Relaxed structures: P42/mnm GeO2(100) on Pa-3 RuSe2(100)

6 cells of GeO2(100) on 2 of RuSe2(100), with [010] along [011]; the film is strained by −2.3% and −4.3% in the plane and +3.7% along its normal. The learned potential PET-MAD placed the film on the substrate, for up to three pairs of terminations. DFT then relaxed up to 6 Å on each side of the interface, with the rest of the substrate held and the rest of the film rigid, and the same atoms of each slab alone.

The interface (48 Ge, 96 O, 32 Ru and 64 Se atoms), relaxed in r2SCAN+rVV10:
240
Lattice="5.9569 5.9569 0 -5.9569 5.9569 0 0 0 56" pbc="T T F"
Se -2.249 3.687 7.065
Se -0.731 6.66 7.067
Se 5.226 6.66 7.067
Se -2.249 9.644 7.065
Ru -0.069 2.888 7.887
Ru -2.91 5.866 7.889
Ru 3.046 5.866 7.889
Ru -0.069 8.845 7.887
Se 0.719 5.192 8.399
Se -3.697 8.173 8.398
Se 2.259 8.173 8.398
Se 0.719 11.149 8.399
Se -0.719 2.257 10.034
Se -2.257 5.235 10.034
Se 3.7 5.235 10.034
Se -0.718 8.213 10.034
Ru 0.002 0.006 10.728
Ru -2.975 2.984 10.727
Ru 2.982 2.984 10.727
Ru 0.002 5.963 10.728
Se 0.727 3.71 11.444
Se -3.704 6.691 11.445
Se 2.253 6.69 11.445
Se 0.727 9.667 11.444
Se -0.714 0.714 12.999
Se -2.264 3.692 12.999
Se 3.692 3.692 12.999
Se -0.714 6.671 12.999
Ru 0 2.978 13.713
Ru -2.978 5.957 13.713
Ru 2.978 5.957 13.713
Ru 0 8.935 13.713
Se 2.264 2.264 14.426
Se -5.243 5.243 14.426
Se 0.714 5.243 14.426
Se 2.264 8.221 14.426
Se -0.714 2.264 15.977
Se -2.264 5.243 15.977
Se 3.692 5.243 15.977
Se -0.714 8.221 15.977
Ru 0 0 16.691
Ru -2.978 2.978 16.691
Ru 2.978 2.978 16.691
Ru 0 5.957 16.691
Se 0.714 3.692 17.405
Se -3.692 6.671 17.405
Se 2.264 6.671 17.405
Se 0.714 9.649 17.405
Se -0.714 0.714 18.956
Se -2.264 3.692 18.956
Se 3.692 3.692 18.956
Se -0.714 6.671 18.956
Ru 0 2.978 19.669
Ru -2.978 5.957 19.669
Ru 2.978 5.957 19.669
Ru 0 8.935 19.669
Se 2.264 2.264 20.383
Se -5.243 5.243 20.383
Se 0.714 5.243 20.383
Se 2.264 8.221 20.383
Se -0.714 2.264 21.934
Se -2.264 5.243 21.934
Se 3.692 5.243 21.934
Se -0.714 8.221 21.934
Ru 0 0 22.648
Ru -2.978 2.978 22.648
Ru 2.978 2.978 22.648
Ru 0 5.957 22.648
Se 0.714 3.692 23.362
Se -3.692 6.671 23.362
Se 2.264 6.671 23.362
Se 0.714 9.649 23.362
Se -2.26 3.693 24.894
Se 3.689 3.695 24.913
Se -0.719 6.664 24.895
Se 5.233 6.67 24.908
Ru -0.004 2.972 25.609
Ru -2.98 5.958 25.62
Ru -0.011 8.928 25.608
Ru 2.977 5.957 25.656
Se 2.256 2.271 26.345
Se 0.712 5.226 26.345
Se 2.265 8.216 26.32
Se 0.689 11.194 26.346
Se -2.231 5.169 27.849
Se -0.747 8.153 27.837
Se -0.721 2.217 27.888
Se 3.708 5.183 27.996
Ru 0.013 5.91 28.505
Ru 2.882 8.899 28.492
Ru -2.988 8.833 28.566
Ru 0.073 11.782 28.58
Se -3.624 6.601 29.182
Se 2.168 6.776 29.227
Se 0.619 9.542 29.228
Se 0.65 3.612 29.275
O -2.22 9.001 30.727
O -3.147 3.896 30.761
O -0.337 6.757 30.794
O -1.35 1.915 30.938
O -5.543 5.85 30.952
O 1.701 4.727 31.062
Ge -3.779 5.452 31.589
Ge -0.744 8.351 31.619
Ge 1.249 6.363 31.69
Ge 0.1 1.41 31.849
Ge -1.8 3.397 31.837
Ge 3.207 4.357 31.894
O -4.072 7.149 32.434
O 0.944 8.093 32.425
O -2.056 5.132 32.476
O 2.969 6.111 32.533
O -1.047 10.056 32.521
O -0.072 3.152 32.556
O -1.596 7.579 33.149
O -4.552 4.601 33.162
O 0.426 5.609 33.235
O -0.592 0.64 33.334
O -2.587 2.609 33.276
O 2.408 3.581 33.316
Ge 0.727 3.947 34.041
Ge -1.238 5.938 33.971
Ge -3.24 7.878 34.013
Ge 1.716 8.91 33.988
Ge -0.238 10.875 34.012
Ge 3.689 6.895 34.066
O 1.084 2.294 34.833
O -0.907 4.302 34.823
O 4.073 5.262 34.843
O -2.879 6.268 34.797
O 2.058 7.271 34.824
O 0.102 9.247 34.804
O -1.408 1.8 35.507
O -3.386 3.794 35.481
O 1.582 4.783 35.496
O -5.359 5.766 35.49
O -0.407 6.775 35.477
O -2.383 8.738 35.492
Ge 0.233 1.445 36.297
Ge -1.752 3.431 36.297
Ge 3.212 4.424 36.297
Ge -3.738 5.417 36.297
Ge 1.226 6.41 36.297
Ge -0.76 8.395 36.297
O -0.137 3.064 37.124
O -2.123 5.05 37.124
O 2.842 6.042 37.124
O -4.108 7.035 37.124
O 0.856 8.028 37.124
O -1.13 10.014 37.124
O 2.346 3.56 37.749
O 0.36 5.546 37.749
O 5.324 6.539 37.749
O -1.625 7.532 37.749
O 3.338 8.524 37.749
O 1.353 10.51 37.749
Ge 0.73 3.926 38.577
Ge -1.256 5.912 38.577
Ge 3.708 6.905 38.577
Ge -3.241 7.898 38.577
Ge 1.723 8.89 38.577
Ge -0.263 10.876 38.577
O 1.1 2.308 39.405
O -0.886 4.294 39.405
O 4.078 5.287 39.405
O -2.872 6.28 39.405
O 2.092 7.272 39.405
O 0.107 9.258 39.405
O -1.383 1.812 40.03
O -3.369 3.798 40.03
O 1.595 4.791 40.03
O -5.354 5.784 40.03
O -0.39 6.776 40.03
O -2.376 8.762 40.03
Ge 0.233 1.445 40.858
Ge -1.752 3.431 40.858
Ge 3.212 4.424 40.858
Ge -3.738 5.417 40.858
Ge 1.226 6.41 40.858
Ge -0.76 8.395 40.858
O -0.137 3.064 41.685
O -2.123 5.05 41.685
O 2.842 6.042 41.685
O -4.108 7.035 41.685
O 0.856 8.028 41.685
O -1.13 10.014 41.685
O 2.346 3.56 42.31
O 0.36 5.546 42.31
O 5.324 6.539 42.31
O -1.625 7.532 42.31
O 3.338 8.524 42.31
O 1.353 10.51 42.31
Ge 0.73 3.926 43.138
Ge -1.256 5.912 43.138
Ge 3.708 6.905 43.138
Ge -3.241 7.898 43.138
Ge 1.723 8.89 43.138
Ge -0.263 10.876 43.138
O 1.091 2.302 43.952
O -0.895 4.288 43.952
O 4.069 5.281 43.952
O -2.88 6.274 43.952
O 2.084 7.266 43.952
O 0.098 9.252 43.952
O -1.388 1.809 44.609
O -3.374 3.795 44.609
O 1.59 4.788 44.609
O -5.359 5.78 44.609
O -0.395 6.773 44.609
O -2.381 8.759 44.609
Ge 0.237 1.447 45.418
Ge -1.749 3.433 45.418
Ge 3.215 4.426 45.418
Ge -3.735 5.419 45.418
Ge 1.229 6.411 45.418
Ge -0.756 8.397 45.418
O -0.078 3.118 46.191
O -2.064 5.103 46.191
O 2.9 6.096 46.191
O -4.05 7.089 46.191
O 0.915 8.082 46.191
O -1.071 10.068 46.191
O -0.53 0.679 46.943
O -2.516 2.664 46.943
O 2.448 3.657 46.943
O -4.502 4.65 46.943
O 0.462 5.643 46.943
O -1.523 7.628 46.943
Ge 0.686 3.88 47.681
Ge -1.299 5.865 47.681
Ge 3.665 6.858 47.681
Ge -3.285 7.851 47.681
Ge 1.679 8.844 47.681
Ge -0.306 10.829 47.681
O 1.28 2.488 48.652
O -0.706 4.473 48.652
O 4.259 5.466 48.652
O -2.691 6.459 48.652
O 2.273 7.452 48.652
O 0.287 9.438 48.652

The strained slab of P42/mnm GeO2(100) alone (48 Ge and 96 O atoms), relaxed in r2SCAN+rVV10:
144
Lattice="5.9569 5.9569 0 -5.9569 5.9569 0 0 0 32" pbc="T T F"
O -1.283 1.88 7.074
O -3.271 3.864 7.072
O 1.693 4.86 7.073
O -5.255 5.849 7.076
O -0.292 6.843 7.072
O -2.278 8.832 7.076
Ge 0.111 1.289 8.039
Ge -1.875 3.276 8.037
Ge 3.087 4.272 8.039
Ge -3.859 5.259 8.039
Ge 1.102 6.254 8.039
Ge -0.88 8.239 8.038
O -0.112 3.053 8.779
O -2.095 5.039 8.78
O 2.864 6.034 8.782
O -4.083 7.022 8.78
O 0.882 8.017 8.781
O -1.105 10.004 8.777
O 2.329 3.509 9.53
O 0.344 5.495 9.531
O 5.309 6.487 9.531
O -1.64 7.482 9.529
O 3.324 8.47 9.527
O 1.339 10.457 9.531
Ge 0.659 3.824 10.3
Ge -1.327 5.811 10.3
Ge 3.638 6.802 10.3
Ge -3.312 7.795 10.299
Ge 1.655 8.786 10.3
Ge -0.333 10.772 10.299
O 1.022 2.2 11.112
O -0.964 4.188 11.114
O 4.001 5.179 11.114
O -2.952 6.171 11.112
O 2.014 7.161 11.112
O 0.031 9.148 11.113
O -1.468 1.698 11.771
O -3.453 3.685 11.77
O 1.511 4.677 11.769
O -5.439 5.67 11.768
O -0.475 6.663 11.769
O -2.462 8.647 11.771
Ge 0.161 1.341 12.579
Ge -1.825 3.326 12.579
Ge 3.139 4.319 12.579
Ge -3.811 5.312 12.579
Ge 1.153 6.305 12.579
Ge -0.832 8.29 12.579
O -0.209 2.959 13.407
O -2.195 4.945 13.407
O 2.769 5.938 13.407
O -4.181 6.931 13.407
O 0.783 7.923 13.407
O -1.202 9.909 13.407
O 2.273 3.456 14.032
O 0.288 5.441 14.032
O 5.252 6.434 14.032
O -1.698 7.427 14.032
O 3.266 8.42 14.032
O 1.28 10.405 14.032
Ge 0.657 3.822 14.86
Ge -1.328 5.807 14.86
Ge 3.636 6.8 14.86
Ge -3.314 7.793 14.86
Ge 1.65 8.786 14.86
Ge -0.335 10.771 14.86
O 1.027 2.204 15.688
O -0.958 4.189 15.688
O 4.005 5.182 15.688
O -2.944 6.175 15.688
O 2.02 7.168 15.688
O 0.034 9.153 15.688
O -1.456 1.708 16.312
O -3.441 3.693 16.312
O 1.523 4.686 16.312
O -5.427 5.679 16.312
O -0.463 6.672 16.312
O -2.448 8.657 16.312
Ge 0.161 1.341 17.14
Ge -1.825 3.326 17.14
Ge 3.139 4.319 17.14
Ge -3.811 5.312 17.14
Ge 1.153 6.305 17.14
Ge -0.832 8.29 17.14
O -0.209 2.959 17.968
O -2.195 4.945 17.968
O 2.769 5.938 17.968
O -4.181 6.931 17.968
O 0.783 7.923 17.968
O -1.202 9.909 17.968
O 2.273 3.456 18.593
O 0.288 5.441 18.593
O 5.252 6.434 18.593
O -1.698 7.427 18.593
O 3.266 8.42 18.593
O 1.28 10.405 18.593
Ge 0.657 3.822 19.421
Ge -1.328 5.807 19.421
Ge 3.636 6.8 19.421
Ge -3.314 7.793 19.421
Ge 1.65 8.786 19.421
Ge -0.335 10.771 19.421
O 1.018 2.198 20.235
O -0.967 4.183 20.235
O 3.997 5.176 20.235
O -2.953 6.169 20.235
O 2.011 7.162 20.235
O 0.026 9.147 20.235
O -1.46 1.704 20.892
O -3.446 3.69 20.892
O 1.518 4.683 20.892
O -5.432 5.676 20.892
O -0.468 6.668 20.892
O -2.453 8.654 20.892
Ge 0.164 1.343 21.701
Ge -1.821 3.328 21.701
Ge 3.143 4.321 21.701
Ge -3.807 5.314 21.701
Ge 1.157 6.307 21.701
Ge -0.829 8.292 21.701
O -0.151 3.013 22.474
O -2.136 4.999 22.474
O 2.828 5.991 22.474
O -4.122 6.984 22.474
O 0.842 7.977 22.474
O -1.144 9.963 22.474
O 2.376 3.552 23.226
O 0.39 5.538 23.226
O 5.354 6.531 23.226
O -1.596 7.523 23.226
O 3.368 8.516 23.226
O 1.383 10.502 23.226
Ge 0.614 3.775 23.964
Ge -1.372 5.761 23.964
Ge 3.592 6.753 23.964
Ge -3.357 7.746 23.964
Ge 1.607 8.739 23.964
Ge -0.379 10.725 23.964
O 1.208 2.383 24.934
O -0.778 4.369 24.934
O 4.186 5.361 24.934
O -2.764 6.354 24.934
O 2.2 7.347 24.934
O 0.215 9.333 24.934
